Relaxed surfaces of GeNi9 (P4/m)

Miller indices refer to the conventional cell with roughly a = 5.5 Å, c = 3.5 Å. A slab's termination, or an adsorbate's site, needn't be the most stable one. Unless it was free, the lattice is the bulk crystal's, which may come from another functional.

A (121) slab (6 Ge and 54 Ni atoms, net moment 22.5 μB), relaxed in PBEsol:
60
Lattice="6.5204 0 0 -2.7481 8.0735 0 0 0 24.0717" pbc="T T F"
Ge 3.776 4.336 6.906
Ni 0.962 1.116 7.039
Ni 3.306 1.914 7.042
Ni -0.882 2.719 7.038
Ni 1.434 3.522 7.046
Ni -0.403 5.151 7.014
Ni 1.918 5.943 7.032
Ni -2.27 6.773 7.019
Ni 0.072 7.574 7.039
Ni 5.154 0.303 7.052
Ni 0.042 0.042 9.015
Ni 2.361 0.872 9.016
Ni 4.7 1.656 9.021
Ni 0.511 2.465 9.023
Ni 2.846 3.284 9.015
Ni -1.341 4.058 9.019
Ni 0.987 4.876 9.023
Ni 3.311 5.682 9.027
Ge -0.861 6.494 9.01
Ni 1.49 7.301 9.012
Ge 3.773 0.587 11.028
Ni -0.401 1.396 11.02
Ni 1.918 2.208 11.029
Ni 4.24 3.029 11.016
Ni 0.068 3.812 11.032
Ni 2.397 4.629 11.029
Ni -1.792 5.437 11.021
Ni 0.554 6.223 11.04
Ni 2.878 7.045 11.042
Ni -1.323 7.853 11.042
Ni 0.993 1.133 13.043
Ge -0.863 2.754 13.044
Ni 1.485 3.562 13.03
Ni 3.805 4.37 13.03
Ni -0.392 5.192 13.032
Ni -2.235 6.786 13.043
Ni 0.094 7.602 13.04
Ni 5.191 0.312 13.056
Ni 3.312 1.945 13.052
Ni 1.954 5.978 13.05
Ni 2.399 0.876 15.048
Ni 3.371 5.732 15.045
Ni -0.825 6.539 15.048
Ni 0.064 0.057 15.057
Ni 4.73 1.686 15.05
Ni 0.55 2.469 15.055
Ni 2.869 3.299 15.057
Ni -1.328 4.114 15.06
Ge 1.023 4.92 15.061
Ni 1.503 7.356 15.053
Ni 3.792 0.622 17.034
Ni -0.396 1.427 17.03
Ni 1.949 2.225 17.033
Ni 4.276 3.038 17.02
Ni 0.091 3.84 17.033
Ni -1.756 5.472 17.04
Ni -1.272 7.892 17.025
Ni 2.432 4.642 17.052
Ni 0.565 6.263 17.058
Ge 2.906 7.078 17.165

A (100) slab (4 Ge and 36 Ni atoms, net moment 16.5 μB), relaxed in PBEsol:
40
Lattice="6.5204 0 0 2.7481 5.913 0 0 0 24.9741" pbc="T T F"
Ge 9.261 5.908 7.132
Ni 6.981 2.34 7.655
Ni 5.064 5.344 7.655
Ni 7.411 4.728 8.101
Ni 2.766 1.764 8.182
Ni 5.068 1.198 8.617
Ni 3.223 4.091 8.617
Ni 5.545 3.537 9.119
Ni 0.951 0.607 9.229
Ni 7.907 2.985 9.745
Ni 6.04 5.912 9.745
Ni 3.717 2.371 10.294
Ni 8.357 5.332 10.275
Ni 6.046 1.795 10.8
Ni 4.175 4.726 10.8
Ni 1.863 1.189 11.398
Ni 6.487 4.139 11.369
Ni 4.186 0.579 11.937
Ni 2.29 3.552 11.937
Ge 0.005 0.003 12.474
Ge 4.63 2.954 12.5
Ni 6.969 2.377 13.037
Ni 5.093 5.318 13.037
Ni 2.771 1.768 13.576
Ni 7.416 4.731 13.605
Ni 5.109 1.162 14.174
Ni 3.207 4.144 14.174
Ni 0.917 0.585 14.68
Ni 5.546 3.538 14.699
Ni 7.863 2.958 15.229
Ni 5.996 5.884 15.229
Ni 3.683 2.35 15.745
Ni 8.358 5.332 15.855
Ni 6.087 1.758 16.357
Ni 4.16 4.779 16.357
Ni 1.869 1.192 16.793
Ni 6.492 4.142 16.873
Ni 4.174 0.617 17.319
Ni 2.318 3.525 17.319
Ge 4.642 2.961 17.842

A (111) slab (8 Ge and 72 Ni atoms, net moment 31.6 μB), relaxed in PBEsol:
80
Lattice="6.5204 0 0 2.7481 12.4833 0 0 0 24.3952" pbc="T T F"
Ni 3.99 11.475 7.15
Ni 6.388 0.958 7.394
Ni 4.475 7.233 7.414
Ni 5.014 3 7.625
Ni 3.151 9.267 7.611
Ni 8.259 11.256 7.83
Ni 3.652 5.042 7.857
Ni 4.132 0.784 8.073
Ni 2.242 7.041 8.101
Ge 2.703 2.81 8.2
Ge 7.342 9.043 8.207
Ni 1.32 4.838 8.54
Ni 5.939 11.075 8.502
Ni 1.825 0.627 8.767
Ni 6.44 6.839 8.764
Ni 6.94 2.621 9.016
Ni 5.065 8.852 9.025
Ni 5.546 4.641 9.287
Ni 3.641 10.861 9.368
Ni 5.997 0.384 9.626
Ni 4.124 6.622 9.631
Ni 4.603 2.393 9.869
Ni 2.713 8.629 9.893
Ni 3.207 4.412 10.123
Ni 7.818 10.65 10.13
Ni 3.662 0.173 10.378
Ni 1.779 6.413 10.387
Ni 2.276 2.184 10.625
Ni 6.911 8.417 10.633
Ge 7.376 4.198 10.891
Ge 5.493 10.438 10.892
Ni 5.971 6.225 11.142
Ni 4.081 12.48 11.146
Ni 6.46 1.993 11.413
Ni 4.574 8.229 11.42
Ni 5.034 3.988 11.665
Ni 3.144 10.225 11.681
Ni 3.648 6.018 11.948
Ni 8.28 12.263 11.937
Ni 4.122 1.786 12.187
Ni 2.236 8.017 12.209
Ni 2.71 3.785 12.447
Ni 7.347 10.023 12.458
Ni 1.325 5.815 12.73
Ni 5.962 12.061 12.714
Ni 1.784 1.574 12.976
Ni 6.419 7.81 12.982
Ni 5.025 9.806 13.249
Ni 6.907 3.578 13.254
Ge 5.503 5.605 13.504
Ge 3.613 11.848 13.503
Ni 5.968 1.386 13.762
Ni 4.082 7.619 13.77
Ni 4.579 3.39 14.008
Ni 2.697 9.629 14.018
Ni 3.151 5.391 14.272
Ni 7.808 11.637 14.265
Ni 3.645 1.174 14.503
Ni 1.755 7.41 14.526
Ni 2.235 3.181 14.765
Ni 6.882 9.418 14.77
Ni 5.466 11.425 15.027
Ni 7.332 5.162 15.108
Ni 1.293 0.951 15.37
Ni 5.938 7.182 15.379
Ni 6.439 2.964 15.631
Ni 4.533 9.176 15.628
Ni 5.038 4.965 15.856
Ni 3.167 11.212 15.893
Ge 5.536 0.76 16.188
Ge 3.655 6.993 16.195
Ni 4.116 2.762 16.294
Ni 2.226 9.019 16.322
Ni 2.706 4.761 16.539
Ni 7.368 11.03 16.565
Ni 3.208 0.536 16.785
Ni 7.865 6.803 16.77
Ni 1.884 2.57 16.981
Ni 6.491 8.845 17.001
Ni 5.117 10.812 17.246

A (001) slab (3 Ge and 27 Ni atoms, net moment 11.5 μB), relaxed in PBEsol with the first 10 atoms held:
30
Lattice="5.497 0 0 0 5.497 0 0 0 22.7473" pbc="T T F"
Ge 0 0 10.497
Ni 3.303 1.104 10.497
Ni 1.104 2.194 10.497
Ni 4.393 3.303 10.497
Ni 2.194 4.393 10.497
Ni 1.666 0.56 12.25
Ni 4.937 1.666 12.25
Ni 2.749 2.749 12.25
Ni 0.56 3.831 12.25
Ni 3.831 4.937 12.25
Ge 0 0 6.907
Ni 3.335 1.102 7.05
Ni 1.102 2.162 7.05
Ni 4.395 3.335 7.05
Ni 2.162 4.395 7.05
Ni 1.665 0.557 8.74
Ni 4.94 1.665 8.74
Ni 2.749 2.749 8.739
Ni 0.557 3.833 8.74
Ni 3.833 4.94 8.74
Ge 0 0 14.009
Ni 3.291 1.103 14.011
Ni 1.103 2.206 14.011
Ni 4.394 3.291 14.011
Ni 2.206 4.394 14.011
Ni 1.656 0.563 15.696
Ni 4.934 1.656 15.696
Ni 2.749 2.749 15.68
Ni 0.563 3.841 15.696
Ni 3.841 4.934 15.696
